Relaxed crystal structures

BaAgCuS2 (I-4m2), relaxed in r2SCAN:
{"group": "I-4m2", "cell": {"a": 3.99, "c": 13.211}, "sites": [["Ba", "2a", 0, 0, 0], ["Cu", "2c", 0, 0.5, 0.25], ["Ag", "2d", 0, 0.5, 0.75], ["S", "4e", 0, 0, 0.3702]]}

BaAgCuS2 (P4/nmm), relaxed in r2SCAN:
{"group": "P4/nmm", "origin": 2, "cell": {"a": 3.988, "c": 13.158}, "sites": [["Cu", "2a", 0.75, 0.25, 0], ["Ag", "2b", 0.75, 0.25, 0.5], ["S", "2c", 0.25, 0.25, 0.1015], ["Ba", "2c", 0.25, 0.25, 0.7648], ["S", "2c", 0.25, 0.25, 0.3635]]}

LiBaCuS2 (I-4m2), relaxed in r2SCAN:
{"group": "I-4m2", "cell": {"a": 3.929, "c": 12.617}, "sites": [["Ba", "2a", 0, 0, 0], ["Cu", "2c", 0, 0.5, 0.25], ["Li", "2d", 0, 0.5, 0.75], ["S", "4e", 0, 0, 0.358]]}

Li2BaS2 (I4/mmm), relaxed in r2SCAN:
{"group": "I4/mmm", "cell": {"a": 3.97, "c": 12.915}, "sites": [["Li", "4d", 0, 0.5, 0.25], ["Ba", "2a", 0, 0, 0], ["S", "4e", 0, 0, 0.3598]]}

BaCuS2 (P21/c), relaxed in r2SCAN:
{"group": "P2_1/c", "cell": {"a": 10.2, "b": 4.246, "c": 8.374, "beta": 90.2}, "sites": [["Ba", "4e", 0.2222, 0.3312, 0.3661], ["Cu", "4e", 0.499, 0.7995, 0.3806], ["S", "4e", 0.6197, 0.2806, 0.3716], ["S", "4e", 0.0001, 0.8601, 0.3956]]}

BaCu2GeS4 (I-42m), relaxed in r2SCAN:
{"group": "I-42m", "cell": {"a": 6.34, "c": 8.54}, "sites": [["Ba", "2a", 0, 0, 0], ["Ge", "2b", 0, 0, 0.5], ["Cu", "4d", 0, 0.5, 0.25], ["S", "8i", 0.1953, 0.1953, 0.339]]}

BaCu2S2 (P-3m1), relaxed in r2SCAN:
{"group": "P-3m1", "cell": {"a": 4.041, "c": 7.094}, "sites": [["Ba", "1a", 0, 0, 0], ["Cu", "2d", "1/3", "2/3", 0.6231], ["S", "2d", "1/3", "2/3", 0.2882]]}

Ba2Cu2CdS4 (P-4m2), relaxed in r2SCAN:
{"group": "P-4m2", "cell": {"a": 3.913, "c": 13.122}, "sites": [["Cu", "1a", 0, 0, 0], ["Cu", "1b", 0.5, 0.5, 0], ["Cd", "1c", 0.5, 0.5, 0.5], ["S", "2g", 0, 0.5, 0.1047], ["Ba", "2g", 0, 0.5, 0.7608], ["S", "2g", 0, 0.5, 0.3738]]}

Li4Ba3Cu2S6 (I4/mmm), relaxed in r2SCAN:
{"group": "I4/mmm", "cell": {"a": 3.94, "c": 38.438}, "sites": [["Ba", "2a", 0, 0, 0], ["Ba", "4e", 0, 0, 0.331], ["Li", "8g", 0, 0.5, 0.0845], ["Cu", "4d", 0, 0.5, 0.25], ["S", "4e", 0, 0, 0.4527], ["S", "4e", 0, 0, 0.1216], ["S", "4e", 0, 0, 0.2146]]}
